Relaxed point defects in FeGa3 (P42/mnm)

Each is one defect in a periodic cell, named by the atoms that it adds and removes. Nearby atoms may have rearranged, and its site needn't be the most stable one. Unless it was free, the lattice is the bulk crystal's, which may come from another functional.

One Ga vacancy (Fe16Ga47, charge +2, atomic moments summing to 1.1 μB), loosely relaxed in r2SCAN:
63
Lattice="6.1845 6.1845 -6.4964 6.1845 -6.1845 -6.4964 -6.1845 6.1845 -6.4964" pbc="T T T"
Ga 7.153 5.191 -17.832
Fe 4.052 8.315 -16.264
Ga 6.18 3.069 -16.163
Fe 8.318 4.045 -16.212
Ga 3.097 6.184 -16.234
Ga 8.318 2.125 -14.685
Ga 4.054 4.046 -14.677
Ga 2.092 8.314 -14.731
Ga 2.06 2.127 -14.635
Ga 5.224 7.142 -14.55
Fe 0.905 0.743 -12.997
Fe 7.156 0.95 -12.997
Ga 6.187 3.092 -12.999
Fe 5.222 5.225 -12.998
Ga 3.105 6.188 -12.997
Fe 0.93 7.129 -12.998
Ga 5.2 0.947 -11.478
Ga -0.928 1.13 -11.472
Ga 0.912 5.155 -11.453
Ga 7.158 -0.964 -11.448
Ga 2.055 2.124 -11.361
Ga 5.225 7.142 -11.446
Ga -0.972 7.165 -11.389
Ga 8.318 2.128 -11.311
Ga 4.053 4.045 -11.322
Ga 2.091 8.315 -11.265
Fe 4.031 2.138 -9.79
Ga -0.006 3.12 -9.764
Ga 6.178 3.071 -9.833
Fe 2.141 4.049 -9.773
Fe 8.317 4.046 -9.783
Ga 3.096 6.183 -9.766
Ga 6.18 -3.067 -9.733
Fe 8.323 -2.133 -9.726
Ga 3.106 -0.004 -9.729
Fe -2.149 8.319 -9.708
Fe 4.052 8.313 -9.73
Ga 2.109 2.137 -8.235
Ga -2.122 4.041 -8.23
Ga 4.095 4.064 -8.245
Ga 7.152 5.192 -8.163
Ga 4.082 -2.156 -8.147
Ga 5.211 0.983 -8.109
Ga 0.975 5.221 -8.052
Ga 0.971 -0.951 -8.019
Ga 7.097 -1.029 -8.047
Ga -0.985 7.131 -8.02
Fe 5.188 -0.89 -6.502
Ga 3.076 0.067 -6.502
Fe 0.962 0.984 -6.501
Ga 0.002 3.085 -6.502
Ga 6.16 3.114 -6.502
Fe -0.958 5.195 -6.501
Fe 5.321 5.312 -6.5
Ga -3.075 6.102 -6.502
Ga 3.093 6.161 -6.499
Ga 0.972 -0.951 -4.984
Ga 4.082 -2.153 -4.853
Ga 2.111 2.136 -4.766
Ga -2.121 4.041 -4.771
Ga 4.095 4.06 -4.755
Ga 3.104 -0.003 -3.273
Ga -0.929 1.128 -1.529

One interstitial Fe atom (Fe17Ga48, charge +2, atomic moments summing to 4.1 μB), relaxed in r2SCAN:
65
Lattice="6.1845 6.1845 -6.4964 6.1845 -6.1845 -6.4964 -6.1845 6.1845 -6.4964" pbc="T T T"
Ga 7.129 5.233 -17.949
Ga 5.224 7.139 -17.946
Fe 8.291 4.055 -16.244
Fe 4.036 8.293 -16.242
Ga 2.046 2.172 -14.787
Ga 3.999 4.093 -14.788
Ga 8.279 2.115 -14.723
Ga 2.109 8.313 -14.692
Ga 7.115 5.222 -14.542
Ga 5.184 7.102 -14.538
Ga 9.278 0.021 -12.993
Fe 7.118 0.935 -12.994
Fe 1.029 1.009 -12.993
Fe 3.942 2.209 -12.992
Ga 6.332 3.098 -12.994
Fe 5.153 5.122 -12.993
Ga 3.044 6.176 -12.993
Fe 0.94 7.154 -12.993
Ga 7.146 -0.976 -11.472
Ga -0.996 7.136 -11.475
Ga 0.926 5.235 -11.439
Ga 7.116 5.222 -11.445
Ga 5.184 7.102 -11.448
Ga 5.278 0.863 -11.32
Ga 8.279 2.115 -11.263
Ga 2.11 8.312 -11.294
Ga 2.045 2.173 -11.2
Ga 3.999 4.093 -11.197
Fe 8.274 -2.115 -9.795
Ga 9.237 0.002 -9.757
Ga -0.022 9.29 -9.776
Ga 3.053 -0.009 -9.72
Fe 4.034 2.112 -9.743
Ga -0.034 3.1 -9.731
Ga 6.161 3.106 -9.715
Fe 2.089 4.07 -9.694
Fe 8.29 4.055 -9.742
Ga 3.053 6.186 -9.733
Fe -2.15 8.296 -9.747
Fe 4.036 8.292 -9.744
Ga 4.034 -2.148 -8.201
Ga 2.096 2.132 -8.182
Ga -2.131 4.05 -8.224
Ga 4.026 4.041 -8.179
Ga -0.907 7.049 -8.169
Ga 7.11 -0.949 -8.051
Ga 5.189 0.952 -8.014
Ga 0.961 5.209 -8.019
Ga 7.128 5.233 -8.037
Ga 5.223 7.14 -8.039
Ga 6.149 -3.075 -6.497
Fe 5.185 -0.977 -6.497
Ga 3.056 -0.027 -6.497
Fe 0.916 0.937 -6.497
Ga -0.045 3.063 -6.497
Ga 6.178 3.091 -6.497
Fe -0.955 5.212 -6.497
Fe 5.217 5.224 -6.497
Ga -3.125 6.006 -6.498
Ga 4.034 -2.148 -4.793
Ga 2.097 2.132 -4.812
Ga -2.131 4.049 -4.769
Ga 4.027 4.041 -4.814
Ga 3.052 -0.009 -3.274
Ga -0.034 3.099 -3.262

One interstitial Fe atom (Fe17Ga48, charge +4, atomic moments summing to 4.2 μB), loosely relaxed in r2SCAN:
65
Lattice="6.1845 6.1845 -6.4964 6.1845 -6.1845 -6.4964 -6.1845 6.1845 -6.4964" pbc="T T T"
Ga 7.122 5.222 -17.942
Ga 5.22 7.143 -17.931
Fe 8.304 4.039 -16.24
Ga 3.081 6.181 -16.221
Fe 4.015 8.313 -16.248
Ga 2.05 2.168 -14.773
Ga 8.254 2.098 -14.733
Ga 3.997 4.078 -14.747
Ga 2.101 8.314 -14.692
Ga 7.122 5.225 -14.537
Ga 5.188 7.119 -14.55
Ga 9.273 0.057 -12.993
Fe 7.032 0.873 -12.994
Fe 1.036 0.99 -12.993
Fe 3.965 2.126 -12.99
Ga 6.32 3.108 -12.994
Fe 5.171 5.151 -12.994
Ga 3.062 6.196 -12.993
Fe 0.948 7.152 -12.993
Ga 7.123 5.224 -11.45
Ga -0.99 7.14 -11.47
Ga 7.173 -1.008 -11.434
Ga 0.933 5.236 -11.442
Ga 5.188 7.118 -11.437
Ga 8.252 2.097 -11.255
Ga 2.102 8.314 -11.294
Ga 5.261 0.86 -11.25
Ga 2.049 2.17 -11.214
Ga 3.997 4.079 -11.239
Fe 8.282 -2.124 -9.779
Ga -0.033 3.079 -9.767
Ga 3.081 6.181 -9.765
Ga -0.028 9.32 -9.791
Ga 6.152 -3.107 -9.722
Ga 3.019 -0.006 -9.692
Fe 4.038 2.115 -9.744
Ga 6.157 3.135 -9.699
Fe 8.305 4.037 -9.747
Fe 2.097 4.061 -9.711
Fe -2.147 8.3 -9.746
Fe 4.018 8.311 -9.738
Ga 4.035 -2.141 -8.19
Ga 2.09 2.139 -8.181
Ga -2.109 4.056 -8.235
Ga 4.021 4.054 -8.181
Ga -0.925 7.046 -8.238
Ga 0.988 5.176 -8.058
Ga 5.22 7.143 -8.054
Ga 7.117 -0.948 -8.048
Ga 5.194 0.957 -8.019
Ga 7.121 5.222 -8.045
Ga 6.148 -3.077 -6.497
Fe 5.189 -0.967 -6.497
Ga 3.058 -0.006 -6.497
Fe 0.915 0.95 -6.496
Ga -0.036 3.072 -6.496
Ga 6.162 3.099 -6.496
Fe 5.199 5.245 -6.497
Fe -0.894 5.281 -6.496
Ga -3.134 5.957 -6.497
Ga 4.036 -2.14 -4.805
Ga 2.091 2.139 -4.812
Ga -2.109 4.055 -4.758
Ga 4.021 4.055 -4.813
Ga 3.019 -0.007 -3.302

One interstitial Fe atom (Fe17Ga48, charge -2, atomic moments summing to 4.1 μB), relaxed in r2SCAN:
65
Lattice="6.1845 6.1845 -6.4964 6.1845 -6.1845 -6.4964 -6.1845 6.1845 -6.4964" pbc="T T T"
Ga 7.138 5.227 -17.966
Ga 5.205 7.135 -17.958
Ga 6.166 3.146 -16.237
Ga 3.109 6.167 -16.231
Fe 4.056 8.3 -16.245
Ga 8.308 2.136 -14.726
Ga 2.138 2.202 -14.669
Ga 4.002 4.04 -14.678
Ga 2.116 8.326 -14.717
Fe 0.923 0.975 -12.993
Fe 7.167 0.981 -13.009
Fe 4.046 2.142 -12.991
Ga 6.28 3.127 -12.984
Fe 5.222 5.248 -12.994
Ga 3.082 6.199 -13.006
Fe 0.972 7.163 -12.993
Ga 0.957 5.234 -11.463
Ga -0.959 7.133 -11.464
Ga 7.135 -0.935 -11.43
Ga 5.311 0.869 -11.313
Ga 8.297 2.119 -11.259
Ga 2.135 2.201 -11.321
Ga 4.006 4.045 -11.311
Ga 2.121 8.342 -11.287
Fe 8.308 -2.116 -9.781
Ga 3.041 0.025 -9.753
Ga 0.002 3.086 -9.769
Ga 6.164 3.145 -9.751
Ga 3.095 6.184 -9.767
Fe -2.103 8.282 -9.771
Fe 4.058 8.307 -9.752
Fe 2.124 -2.109 -9.748
Fe 4.05 2.132 -9.712
Fe 2.095 4.097 -9.723
Ga 4.051 -2.123 -8.222
Ga 2.12 2.154 -8.211
Ga -2.124 4.052 -8.227
Ga 4.04 4.054 -8.21
Ga -0.885 7.065 -8.155
Ga 7.141 -0.946 -8.066
Ga 5.238 0.934 -8.059
Ga 0.963 -0.947 -8.029
Ga -0.959 0.971 -8.034
Ga 0.963 5.234 -8.03
Ga 5.201 7.131 -8.036
Ga 6.16 -3.08 -6.508
Fe 5.206 -0.977 -6.496
Ga 3.104 0.033 -6.511
Fe 0.981 0.994 -6.499
Ga 0.039 3.114 -6.488
Ga 6.152 3.076 -6.509
Fe -0.969 5.203 -6.511
Fe 5.197 5.191 -6.5
Ga -3.128 6.098 -6.491
Ga 3.074 6.151 -6.488
Ga 0.969 -0.94 -4.968
Ga -0.964 0.967 -4.965
Ga 4.04 -2.129 -4.785
Ga 2.134 2.145 -4.784
Ga 4.049 4.04 -4.785
Ga -2.107 4.067 -4.765
Fe 2.122 -2.114 -3.255
Ga 3.043 0.02 -3.243
Ga 0.016 3.075 -3.232
Ga 0.96 -0.952 -1.531

One interstitial Fe atom (Fe17Ga48, charge +3, atomic moments summing to 5.2 μB), loosely relaxed in r2SCAN:
65
Lattice="6.1845 6.1845 -6.4964 6.1845 -6.1845 -6.4964 -6.1845 6.1845 -6.4964" pbc="T T T"
Ga 7.131 5.235 -17.949
Ga 5.223 7.137 -17.942
Fe 8.294 4.049 -16.243
Fe 4.031 8.301 -16.243
Ga 2.041 2.172 -14.788
Ga 3.999 4.094 -14.78
Ga 8.277 2.111 -14.725
Ga 2.109 8.313 -14.688
Ga 7.118 5.22 -14.539
Ga 5.185 7.104 -14.541
Ga 9.278 0.02 -12.993
Fe 7.054 0.875 -12.994
Fe 1.038 1.009 -12.993
Fe 3.923 2.208 -12.992
Ga 6.321 3.094 -12.994
Fe 5.158 5.127 -12.994
Ga 3.049 6.183 -12.993
Fe 0.942 7.156 -12.993
Ga 7.178 -1.005 -11.455
Ga -0.996 7.138 -11.482
Ga 0.932 5.234 -11.448
Ga 7.117 5.22 -11.448
Ga 5.184 7.104 -11.446
Ga 5.246 0.878 -11.291
Ga 8.277 2.111 -11.262
Ga 2.11 8.312 -11.298
Ga 2.041 2.173 -11.198
Ga 3.998 4.094 -11.206
Fe 8.275 -2.117 -9.795
Ga -0.021 9.302 -9.79
Ga 3.036 -0.009 -9.703
Ga 9.252 0 -9.742
Fe 4.04 2.113 -9.745
Ga -0.035 3.092 -9.747
Ga 6.162 3.118 -9.701
Fe 8.293 4.049 -9.743
Fe 2.09 4.068 -9.695
Ga 3.068 6.185 -9.748
Fe -2.145 8.297 -9.745
Fe 4.031 8.3 -9.743
Ga 4.032 -2.147 -8.194
Ga 2.098 2.13 -8.178
Ga 4.028 4.044 -8.177
Ga -2.131 4.051 -8.228
Ga -0.938 7.064 -8.198
Ga 7.116 -0.95 -8.042
Ga 5.189 0.954 -8.008
Ga 0.993 5.18 -8.037
Ga 7.131 5.235 -8.037
Ga 5.223 7.137 -8.044
Ga 6.149 -3.075 -6.497
Fe 5.184 -0.978 -6.497
Ga 3.056 -0.026 -6.497
Fe 0.915 0.94 -6.497
Ga -0.041 3.063 -6.497
Ga 6.18 3.095 -6.496
Fe 5.213 5.225 -6.497
Fe -0.902 5.273 -6.497
Ga -3.124 6.003 -6.497
Ga 4.032 -2.147 -4.8
Ga 2.098 2.13 -4.816
Ga 4.029 4.045 -4.816
Ga -2.13 4.051 -4.766
Ga 3.035 -0.009 -3.291
Ga -0.035 3.09 -3.246

One interstitial Fe atom (Fe17Ga48, charge +1, atomic moments summing to 3.1 μB), relaxed in r2SCAN:
65
Lattice="6.1845 6.1845 -6.4964 6.1845 -6.1845 -6.4964 -6.1845 6.1845 -6.4964" pbc="T T T"
Ga 7.119 5.225 -17.955
Ga 5.205 7.134 -17.948
Ga 6.153 3.122 -16.248
Fe 8.284 4.063 -16.243
Fe 4.034 8.294 -16.241
Ga 8.283 2.125 -14.725
Ga 2.072 2.191 -14.718
Ga 3.977 4.068 -14.721
Ga 2.097 8.321 -14.703
Ga 7.122 5.233 -14.534
Ga 5.192 7.125 -14.533
Ga 9.267 0.013 -12.994
Fe 0.966 0.991 -12.993
Fe 7.131 0.954 -12.994
Fe 4.038 2.099 -12.992
Ga 6.317 3.124 -12.992
Fe 5.17 5.181 -12.993
Ga 3.058 6.208 -12.993
Fe 0.936 7.156 -12.993
Ga 7.152 -0.985 -11.476
Ga 7.122 5.233 -11.452
Ga -0.994 7.138 -11.459
Ga 5.192 7.125 -11.453
Ga 0.936 5.227 -11.448
Ga 5.296 0.841 -11.313
Ga 8.283 2.124 -11.261
Ga 2.073 2.191 -11.269
Ga 3.978 4.069 -11.265
Ga 2.098 8.322 -11.283
Fe 8.278 -2.12 -9.779
Fe 4.041 2.106 -9.759
Ga 3.042 0 -9.738
Ga 9.246 -0.006 -9.746
Ga -0.026 3.085 -9.747
Ga 6.153 3.121 -9.739
Fe 2.094 4.065 -9.711
Fe 8.284 4.063 -9.744
Ga 3.061 6.178 -9.744
Fe -2.144 8.291 -9.731
Fe 4.033 8.294 -9.746
Ga 4.028 -2.14 -8.21
Ga 2.102 2.132 -8.202
Ga -2.14 4.041 -8.225
Ga 4.028 4.04 -8.201
Ga -0.888 7.027 -8.176
Ga 7.12 -0.957 -8.043
Ga 5.19 0.954 -8.03
Ga 0.967 5.2 -8.015
Ga 7.118 5.225 -8.032
Ga 5.204 7.134 -8.038
Ga 6.133 -3.089 -6.497
Fe 5.187 -0.975 -6.497
Ga 3.064 -0.011 -6.497
Fe 0.939 0.961 -6.497
Ga -0.038 3.071 -6.497
Ga 6.157 3.088 -6.497
Fe -0.974 5.198 -6.497
Fe 5.196 5.208 -6.497
Ga -3.155 6.01 -6.5
Ga 4.028 -2.14 -4.784
Ga 2.102 2.132 -4.792
Ga -2.14 4.042 -4.768
Ga 4.027 4.04 -4.793
Ga 3.042 0 -3.257
Ga -0.026 3.085 -3.247

One interstitial Fe atom (Fe17Ga48, charge -1, atomic moments summing to 3.1 μB), relaxed in r2SCAN:
65
Lattice="6.1845 6.1845 -6.4964 6.1845 -6.1845 -6.4964 -6.1845 6.1845 -6.4964" pbc="T T T"
Ga 5.206 7.131 -17.954
Ga 6.166 3.149 -16.241
Ga 3.105 6.175 -16.226
Fe 4.056 8.304 -16.243
Ga 8.301 2.131 -14.728
Ga 2.136 2.191 -14.674
Ga 4.011 4.042 -14.681
Ga 2.118 8.334 -14.713
Fe 0.925 0.974 -12.996
Fe 7.158 0.974 -12.997
Fe 4.044 2.137 -12.994
Ga 6.282 3.134 -12.994
Fe 5.219 5.249 -12.995
Ga 3.09 6.215 -12.996
Fe 0.97 7.163 -12.997
Ga 0.954 -0.95 -11.465
Ga 7.153 -0.955 -11.46
Ga 0.964 5.229 -11.46
Ga -0.959 7.135 -11.465
Ga 5.298 0.88 -11.333
Ga 8.302 2.13 -11.266
Ga 2.135 2.191 -11.317
Ga 4.012 4.043 -11.309
Ga 2.117 8.334 -11.279
Fe 8.294 -2.105 -9.774
Ga 3.043 0.022 -9.75
Ga 0.008 3.077 -9.768
Ga 6.167 3.148 -9.751
Ga 3.102 6.176 -9.766
Fe -2.116 8.298 -9.78
Fe 2.123 -2.11 -9.747
Fe 4.068 2.114 -9.717
Fe 2.11 4.08 -9.722
Fe 4.055 8.305 -9.75
Ga 4.046 -2.127 -8.218
Ga 2.127 2.148 -8.211
Ga 4.046 4.049 -8.212
Ga -2.118 4.059 -8.227
Ga -0.888 7.066 -8.162
Ga 7.149 -0.956 -8.036
Ga 0.962 -0.942 -8.032
Ga -0.959 0.968 -8.036
Ga 5.225 0.951 -8.03
Ga 0.968 5.229 -8.036
Ga 5.204 7.132 -8.038
Ga 6.147 -3.09 -6.5
Fe 5.209 -0.975 -6.5
Ga 3.094 0.015 -6.5
Fe 0.982 0.997 -6.5
Ga 0.016 3.104 -6.499
Ga 6.17 3.089 -6.5
Fe -0.962 5.211 -6.5
Fe 5.194 5.195 -6.5
Ga -3.134 6.089 -6.501
Ga 3.085 6.175 -6.501
Ga 0.962 -0.942 -4.966
Ga -0.959 0.968 -4.962
Ga 4.047 -2.125 -4.78
Ga 2.125 2.148 -4.788
Ga 4.046 4.049 -4.788
Ga -2.118 4.059 -4.773
Fe 2.124 -2.11 -3.253
Ga 3.042 0.023 -3.249
Ga 0.008 3.075 -3.231
Ga 0.955 -0.951 -1.534

One interstitial Ga atom (Fe16Ga49, charge +1, atomic moments summing to 2.1 μB), relaxed in r2SCAN:
65
Lattice="6.1845 6.1845 -6.4964 6.1845 -6.1845 -6.4964 -6.1845 6.1845 -6.4964" pbc="T T T"
Ga 7.11 5.211 -17.918
Ga 6.17 3.085 -16.197
Fe 8.299 4.051 -16.23
Fe 4.056 8.295 -16.249
Ga 1.889 2.088 -14.976
Ga 4.002 4.115 -14.766
Ga 8.314 2.14 -14.696
Ga 2.106 8.317 -14.718
Ga 7.152 5.216 -14.523
Ga 5.221 7.13 -14.542
Ga 9.292 0.007 -12.993
Fe 1.035 1.003 -12.99
Fe 7.181 0.961 -12.997
Ga 3.405 2.218 -12.994
Ga 6.189 3.065 -12.993
Fe 5.191 5.201 -12.992
Ga 3.081 6.23 -12.992
Fe 0.955 7.163 -12.993
Ga 7.159 -0.953 -11.484
Ga 5.232 0.895 -11.454
Ga -0.957 0.963 -11.453
Ga -0.976 7.143 -11.464
Ga 0.967 5.238 -11.443
Ga 5.222 7.13 -11.444
Ga 8.313 2.136 -11.291
Ga 2.107 8.32 -11.27
Ga 4.008 4.117 -11.219
Ga 1.887 2.087 -11.009
Ga 6.136 -3.003 -9.816
Fe 8.292 -2.102 -9.804
Ga 9.25 0.01 -9.778
Ga 6.172 3.081 -9.788
Fe 8.298 4.05 -9.758
Ga 3.101 -0.026 -9.731
Fe 4.036 2.116 -9.746
Ga -0.054 3.182 -9.673
Fe 2.103 4.085 -9.691
Ga 3.065 6.199 -9.713
Fe -2.144 8.296 -9.742
Fe 4.058 8.299 -9.737
Ga 4.054 -2.15 -8.196
Ga 2.148 2.143 -8.151
Ga -2.141 4.004 -8.217
Ga 4.057 4.049 -8.192
Ga 7.154 -0.948 -8.05
Ga 7.111 5.214 -8.07
Ga 5.207 0.957 -8.025
Ga 0.975 5.232 -8.006
Ga -0.952 7.081 -8.037
Ga 6.183 -3.074 -6.496
Fe 5.224 -0.98 -6.496
Ga 3.097 -0.031 -6.498
Fe 0.976 0.947 -6.497
Ga 0.02 3.053 -6.496
Ga 6.187 3.097 -6.498
Fe -0.952 5.136 -6.5
Fe 5.231 5.223 -6.497
Ga -3.153 5.841 -6.498
Ga 0.967 -0.967 -4.966
Ga 4.05 -2.152 -4.799
Ga 2.147 2.144 -4.84
Ga -2.137 4.007 -4.778
Ga 4.057 4.048 -4.8
Ga 3.097 -0.025 -3.262
Ga -0.954 0.964 -1.539

One interstitial Ga atom (Fe16Ga49, charge +3), relaxed in r2SCAN:
65
Lattice="6.1845 6.1845 -6.4964 6.1845 -6.1845 -6.4964 -6.1845 6.1845 -6.4964" pbc="T T T"
Ga 7.001 5.171 -17.965
Ga 5.2 7.162 -17.986
Ga 6.186 3.126 -16.261
Fe 4.035 8.31 -16.267
Ga 2.111 2.184 -14.718
Ga 8.288 2.154 -14.743
Ga 4.044 4.054 -14.72
Ga 2.118 8.321 -14.72
Ga 7.003 5.176 -14.567
Ga 5.2 7.161 -14.548
Fe 0.978 0.979 -13.001
Fe 7.144 0.972 -13.03
Ga 6.176 3.097 -13.021
Fe 5.201 5.22 -13.006
Ga 3.081 6.189 -13.008
Fe 0.961 7.157 -13.005
Ga 7.145 -0.968 -11.486
Ga 5.342 1.021 -11.473
Ga 0.939 5.236 -11.482
Ga 7.074 5.203 -11.453
Ga 5.223 7.14 -11.481
Ga -0.908 7.174 -11.451
Ga 8.298 2.135 -11.312
Ga 2.047 2.294 -11.345
Ga 4.058 4.037 -11.292
Ga 2.104 8.345 -11.296
Ga 3.08 0.005 -10.96
Fe 8.31 -2.12 -9.769
Fe 2.137 -2.04 -9.769
Ga 9.266 0.001 -9.772
Fe 4.025 2.046 -9.769
Ga -0.032 3.112 -9.773
Ga 6.161 3.067 -9.77
Fe 2.111 4.083 -9.771
Fe 8.281 4.063 -9.769
Ga 3.081 6.187 -9.774
Fe -2.119 8.313 -9.769
Fe 4.048 8.291 -9.77
Ga 3.088 -0.003 -8.556
Ga 4.119 -2.29 -8.199
Ga 2.043 2.289 -8.204
Ga -2.128 4.003 -8.224
Ga 4.051 4.035 -8.242
Ga 7.149 -0.97 -8.05
Ga 5.349 1.02 -8.071
Ga 0.938 5.239 -8.06
Ga 7.069 5.203 -8.087
Ga 5.218 7.14 -8.055
Ga -0.92 7.174 -8.077
Ga -3.11 6.175 -6.97
Ga 6.175 -3.088 -6.525
Fe 5.18 -0.971 -6.542
Fe 0.981 0.979 -6.54
Ga -0.009 3.097 -6.523
Ga 6.172 3.096 -6.522
Fe -1.003 5.212 -6.503
Fe 5.199 5.219 -6.533
Ga 3.078 6.188 -6.531
Ga 3.082 0.006 -6.055
Ga 4.055 -2.181 -4.821
Ga 2.107 2.187 -4.817
Ga -2.068 3.898 -4.844
Ga 4.045 4.055 -4.817
Ga 3.084 0.002 -3.27
Ga 0.01 3.074 -3.273

One interstitial Ga atom (Fe16Ga49, charge -1), relaxed in r2SCAN:
65
Lattice="6.1845 6.1845 -6.4964 6.1845 -6.1845 -6.4964 -6.1845 6.1845 -6.4964" pbc="T T T"
Ga 7.119 5.206 -17.932
Fe 4.055 8.291 -16.258
Ga 6.155 3.092 -16.181
Fe 8.299 4.053 -16.228
Ga 1.905 2.088 -14.958
Ga 8.305 2.138 -14.692
Ga 3.993 4.102 -14.724
Ga 2.102 8.316 -14.727
Ga 5.235 7.131 -14.55
Fe 0.996 0.973 -12.993
Fe 7.175 0.966 -12.994
Ga 3.397 2.237 -12.995
Ga 0.01 3.09 -12.993
Ga 6.148 3.075 -12.993
Fe 5.24 5.26 -12.992
Ga 3.11 6.227 -12.993
Fe 0.968 7.158 -12.994
Ga 0.011 9.277 -12.993
Ga 7.135 -0.943 -11.478
Ga 5.2 0.916 -11.48
Ga -0.954 0.955 -11.459
Ga -0.969 7.14 -11.459
Ga 0.978 5.233 -11.448
Ga 5.235 7.131 -11.436
Ga 8.304 2.137 -11.294
Ga 3.994 4.1 -11.263
Ga 2.102 8.317 -11.26
Ga 1.907 2.091 -11.03
Ga 6.14 -3.022 -9.811
Fe 8.284 -2.092 -9.802
Ga 9.261 0.003 -9.778
Ga 6.154 3.089 -9.805
Fe 8.3 4.051 -9.759
Fe -2.151 8.3 -9.765
Ga 3.094 -0.012 -9.74
Fe 4.032 2.118 -9.723
Ga -0.045 3.162 -9.678
Fe 2.099 4.093 -9.688
Ga 3.077 6.189 -9.712
Fe 4.054 8.293 -9.728
Ga 4.052 -2.15 -8.197
Ga 2.154 2.145 -8.159
Ga -2.141 3.999 -8.213
Ga 4.061 4.039 -8.2
Ga 7.119 5.206 -8.055
Ga 0.973 -0.966 -8.018
Ga 7.163 -0.952 -8.042
Ga 5.215 0.956 -8.032
Ga 0.953 5.241 -8.01
Ga -0.983 7.1 -8.01
Fe 5.234 -0.99 -6.497
Ga 3.105 -0.027 -6.497
Fe 0.993 0.964 -6.497
Ga 0.041 3.06 -6.497
Fe -0.96 5.113 -6.497
Fe 5.217 5.207 -6.497
Ga -3.142 5.892 -6.497
Ga 3.093 6.169 -6.496
Ga 0.973 -0.967 -4.974
Ga 4.051 -2.151 -4.798
Ga 2.152 2.145 -4.833
Ga -2.139 4.001 -4.78
Ga 4.06 4.037 -4.795
Ga 3.095 -0.014 -3.255
Ga -0.955 0.956 -1.535

One interstitial Ga atom (Fe16Ga49, charge +2, atomic moments summing to 1 μB), relaxed in r2SCAN:
65
Lattice="6.1845 6.1845 -6.4964 6.1845 -6.1845 -6.4964 -6.1845 6.1845 -6.4964" pbc="T T T"
Ga 7.091 5.22 -17.91
Ga 6.173 3.085 -16.202
Fe 8.3 4.059 -16.234
Fe 4.048 8.299 -16.246
Ga 4.031 4.11 -14.766
Ga 8.311 2.137 -14.696
Ga 2.103 8.318 -14.712
Ga 5.222 7.133 -14.538
Ga 9.292 0.012 -12.993
Fe 1.038 1.004 -12.993
Fe 7.167 0.958 -12.994
Ga 3.376 2.194 -12.991
Ga 6.212 3.081 -12.994
Fe 5.2 5.201 -12.993
Ga 3.084 6.226 -12.993
Fe 0.953 7.163 -12.993
Ga 7.166 -0.956 -11.484
Ga -0.961 0.962 -11.454
Ga 0.966 5.235 -11.451
Ga -0.97 7.14 -11.465
Ga 5.244 0.901 -11.44
Ga 5.221 7.133 -11.448
Ga 8.31 2.136 -11.29
Ga 2.103 8.318 -11.274
Ga 4.031 4.11 -11.22
Ga 1.879 2.059 -10.993
Ga 6.13 -3.005 -9.814
Fe 8.295 -2.112 -9.787
Ga 9.249 0.01 -9.77
Ga 6.173 3.084 -9.784
Fe 8.3 4.059 -9.753
Ga 3.108 -0.025 -9.723
Fe 4.042 2.112 -9.746
Ga -0.056 3.181 -9.675
Fe 2.111 4.073 -9.703
Ga 3.064 6.195 -9.72
Fe -2.142 8.296 -9.743
Fe 4.048 8.299 -9.74
Ga 8.065 -4.126 -8.496
Ga 4.052 -2.151 -8.192
Ga -2.133 4.016 -8.221
Ga 4.063 4.052 -8.193
Ga 2.15 2.143 -8.148
Ga 7.091 5.22 -8.077
Ga 0.969 -0.954 -8.029
Ga 7.151 -0.95 -8.039
Ga 5.215 0.956 -8.024
Ga 0.982 5.229 -8.006
Ga -0.941 7.086 -8.05
Ga 6.178 -3.078 -6.497
Fe 5.22 -0.98 -6.497
Ga 3.093 -0.03 -6.497
Fe 0.975 0.961 -6.497
Ga 0.007 3.064 -6.497
Ga 6.185 3.099 -6.496
Fe -0.959 5.163 -6.497
Fe 5.228 5.226 -6.497
Ga -3.175 5.807 -6.498
Ga 0.969 -0.954 -4.965
Ga 4.052 -2.152 -4.803
Ga 2.149 2.143 -4.845
Ga -2.132 4.016 -4.773
Ga 4.063 4.051 -4.801
Ga 3.108 -0.025 -3.272
Ga -0.962 0.962 -1.539

Fe in place of one Ga atom (Fe17Ga47, charge +1), relaxed in r2SCAN:
64
Lattice="6.1845 6.1845 -6.4964 6.1845 -6.1845 -6.4964 -6.1845 6.1845 -6.4964" pbc="T T T"
Ga 7.118 5.245 -17.919
Ga 6.185 3.093 -16.227
Fe 4.04 8.314 -16.239
Ga 8.285 2.111 -14.724
Ga 4.085 4.075 -14.725
Ga 2.108 8.308 -14.716
Ga 2.081 2.221 -14.64
Fe 0.963 0.966 -13.006
Fe 7.151 0.959 -13.006
Ga 6.185 3.093 -13.015
Fe 5.218 5.227 -13.006
Ga 3.103 6.222 -12.999
Fe 0.948 7.129 -13.004
Ga -0.988 1.117 -11.557
Ga 0.989 5.069 -11.557
Ga 7.135 -0.964 -11.456
Ga 5.211 0.952 -11.477
Ga 2.068 2.234 -11.374
Ga -0.933 7.125 -11.421
Ga 8.279 2.119 -11.288
Ga 4.091 4.067 -11.288
Ga 2.1 8.316 -11.291
Fe 8.33 -2.128 -9.771
Ga 3.092 0.001 -9.768
Ga 9.276 0.001 -9.768
Fe 4.042 2.134 -9.782
Ga 0 3.093 -9.769
Ga 6.185 3.092 -9.771
Ga 3.093 6.185 -9.768
Fe 4.04 8.314 -9.77
Ga 6.186 -3.093 -9.713
Fe 2.143 -2.132 -9.732
Fe 2.145 4.056 -9.743
Fe -2.141 8.317 -9.732
Ga 2.125 2.125 -8.231
Ga -2.126 4.059 -8.231
Ga 4.077 4.062 -8.221
Ga 4.107 -2.221 -8.143
Ga 5.243 0.938 -8.088
Ga -0.957 0.957 -8.058
Ga 0.957 5.23 -8.059
Ga 7.18 -1.109 -7.955
Ga 0.984 -0.944 -8.035
Ga -0.984 7.13 -8.035
Fe 6.185 -3.091 -6.52
Fe 5.222 -0.965 -6.509
Ga 3.111 0.042 -6.499
Fe 0.975 0.975 -6.509
Ga 0 3.092 -6.517
Ga 6.185 3.093 -6.518
Fe -0.975 5.21 -6.509
Fe 5.237 5.241 -6.509
Ga -3.11 6.143 -6.501
Ga 3.082 6.148 -6.503
Ga 0.975 -0.952 -4.982
Ga -0.949 0.964 -4.959
Ga 4.115 -2.231 -4.876
Ga 2.115 2.133 -4.783
Ga -2.113 4.053 -4.784
Ga 4.085 4.054 -4.796
Fe 2.142 -2.133 -3.285
Ga 3.093 0 -3.271
Ga 0.942 -0.937 -1.592
Ga -0.995 1.106 -1.46
